Relaxed point defects in GeTe2Sr4 (I-42d)

Each is one defect in a periodic cell, named by the atoms that it adds and removes. Nearby atoms may have rearranged, and its site needn't be the most stable one. Unless it was free, the lattice is the bulk crystal's, which may come from another functional.

One Te vacancy (Ge8Sr32Te15, charge +2), relaxed in r2SCAN+rVV10:
55
Lattice="-9.7373 9.7373 0 9.7373 9.7373 0 0 9.7373 -10.0095" pbc="T T T"
Ge 0.065 9.796 -9.95
Sr -6.66 18.796 -9.59
Sr 3.074 18.849 -9.571
Sr -2.916 20.07 -9.606
Sr 6.716 20.137 -9.587
Te -3.742 17.022 -8.758
Te 5.995 17.06 -8.768
Te 3.778 21.913 -8.749
Sr -3.037 13.949 -7.936
Sr -6.68 15.242 -7.936
Sr 3.059 15.295 -7.919
Sr -2.936 23.743 -7.921
Ge 0.045 14.565 -7.553
Ge 0.03 24.366 -7.496
Sr -0.633 17.607 -7.066
Sr 0.626 21.297 -7.084
Sr -0.632 7.898 -7.038
Sr 0.539 11.536 -7.022
Te 2.47 8.712 -6.291
Te -2.501 20.559 -6.325
Te -2.488 10.785 -6.242
Te 2.434 18.366 -6.245
Sr -5.544 11.562 -5.477
Sr -4.211 17.602 -5.458
Sr 5.511 17.627 -5.481
Sr 4.215 11.496 -5.282
Ge 4.852 14.562 -5.129
Ge -4.87 14.59 -5.001
Sr 7.903 13.971 -4.562
Sr 1.829 15.22 -4.588
Sr -7.907 15.252 -4.582
Sr -1.843 13.965 -4.525
Te 1.045 21.913 -3.791
Te -1.102 7.307 -3.746
Te 1.047 12.174 -3.728
Te -1.085 17.047 -3.741
Sr -1.865 20.128 -2.981
Sr 1.806 9.107 -2.918
Sr -1.85 10.387 -2.947
Sr 1.814 18.877 -2.923
Ge 4.852 9.761 -2.501
Ge -4.888 9.79 -2.379
Sr -5.524 12.851 -2.219
Sr -4.215 16.482 -2.054
Sr -4.227 6.71 -2.049
Sr 4.184 12.777 -2.016
Te -2.486 3.79 -1.27
Te 2.445 15.692 -1.257
Te 2.475 5.868 -1.205
Te -2.496 13.501 -1.185
Sr 0.546 3.072 -0.494
Sr -0.618 6.709 -0.454
Sr 0.633 12.786 -0.44
Sr -0.612 16.473 -0.42
Ge 0.049 9.726 -0.013

One Te vacancy (Ge16Sr64Te31, charge +1, atomic moments summing to 0.2 μB), relaxed in r2SCAN+rVV10:
111
Lattice="9.7373 9.7373 -10.0095 9.7373 9.7373 10.0095 9.7373 -9.7373 -10.0095" pbc="T T T"
Sr 20.045 1.806 -17.052
Te 17.013 1.073 -16.259
Sr 15.247 -1.837 -15.448
Sr 17.636 4.222 -14.555
Te 20.557 2.43 -13.757
Sr 17.639 0.638 -12.943
Ge 14.606 -0.001 -12.501
Sr 15.26 -3.019 -12.067
Sr 13.975 3.035 -12.068
Sr 15.251 6.705 -12.062
Sr 25 6.711 -12.075
Te 17.047 3.787 -11.257
Te 21.929 5.945 -11.284
Te 12.182 5.967 -11.256
Te 12.192 -3.833 -11.238
Sr 10.307 -6.673 -10.475
Sr 18.859 6.696 -10.455
Sr 10.386 3.037 -10.449
Sr 20.12 3.032 -10.444
Ge 9.748 -0.001 -10.022
Sr 12.782 -0.647 -9.568
Sr 16.45 0.64 -9.568
Sr 22.532 9.097 -9.583
Sr 12.826 9.167 -9.558
Te 15.707 -2.442 -8.76
Te 13.524 2.435 -8.759
Te 15.707 7.312 -8.758
Te 25.454 7.31 -8.763
Sr 12.822 -4.295 -7.958
Sr 12.781 5.518 -7.951
Sr 22.517 5.511 -7.955
Sr 16.448 4.23 -7.947
Ge 9.783 -4.904 -7.537
Ge 9.749 4.872 -7.499
Ge 19.486 4.869 -7.511
Sr 9.121 -1.85 -7.087
Sr 10.386 1.834 -7.073
Sr 20.12 1.837 -7.073
Sr 18.847 7.892 -7.075
Sr 20.128 11.564 -7.074
Sr 9.106 7.889 -7.049
Te 12.182 -1.099 -6.262
Te 7.314 1.071 -6.252
Te 17.047 1.082 -6.26
Te 12.193 8.701 -6.278
Te 21.917 8.652 -6.262
Te 17.024 10.826 -6.287
Sr 15.252 -1.836 -5.457
Sr 15.261 7.889 -5.451
Sr 5.525 -1.841 -5.445
Sr 13.976 1.834 -5.449
Sr 13.966 11.529 -5.38
Sr 23.694 11.58 -5.435
Ge 4.88 -4.862 -5.003
Ge 4.878 4.862 -5.003
Ge 14.607 4.871 -5.015
Sr 11.583 -4.246 -4.598
Sr 7.915 4.228 -4.568
Sr 17.641 4.233 -4.575
Sr 11.582 5.503 -4.567
Sr 21.313 5.514 -4.58
Sr 17.655 13.963 -4.566
Te 8.658 -2.434 -3.767
Te 10.824 2.433 -3.751
Te 20.557 2.44 -3.76
Te 18.401 7.306 -3.759
Te 20.561 12.175 -3.76
Te 8.665 7.302 -3.75
Sr 17.634 0.648 -2.964
Sr 11.585 -0.647 -2.947
Sr 7.917 0.645 -2.945
Sr 11.574 9.095 -2.926
Sr 21.317 9.106 -2.942
Sr 17.649 10.38 -2.945
Ge 14.617 -0.005 -2.507
Ge 14.614 9.746 -2.507
Ge 4.873 0.039 -2.409
Sr 13.957 3.027 -2.073
Sr 4.228 3.075 -2.127
Sr 15.246 6.708 -2.071
Sr 13.974 12.769 -2.05
Te 17.013 3.797 -1.259
Te 17.049 13.533 -1.258
Te 7.288 3.78 -1.224
Te 12.18 5.953 -1.247
Sr 18.843 6.719 -0.459
Sr 10.392 3.042 -0.437
Sr 9.109 6.714 -0.432
Sr 18.859 16.456 -0.422
Ge 0.049 0.037 0.029
Ge 9.771 -0.004 -0.022
Ge 9.75 9.738 0.005
Sr 6.792 0.627 0.42
Sr 16.452 0.649 0.429
Sr 12.782 9.098 0.445
Sr 16.458 10.378 0.437
Te 13.538 12.173 1.25
Te 13.53 2.435 1.251
Te 15.714 7.299 1.253
Sr 6.787 4.241 2.081
Sr 16.447 4.224 2.074
Sr 12.791 5.511 2.072
Sr 16.458 13.968 2.063
Ge 9.767 4.873 2.523
Sr 9.119 7.91 2.947
Te 12.19 8.66 3.775
Sr 13.975 11.573 4.55
Ge 4.873 4.83 4.909
Sr 11.586 5.518 5.45
Te 8.655 7.304 6.268
Sr 11.581 9.116 7.1
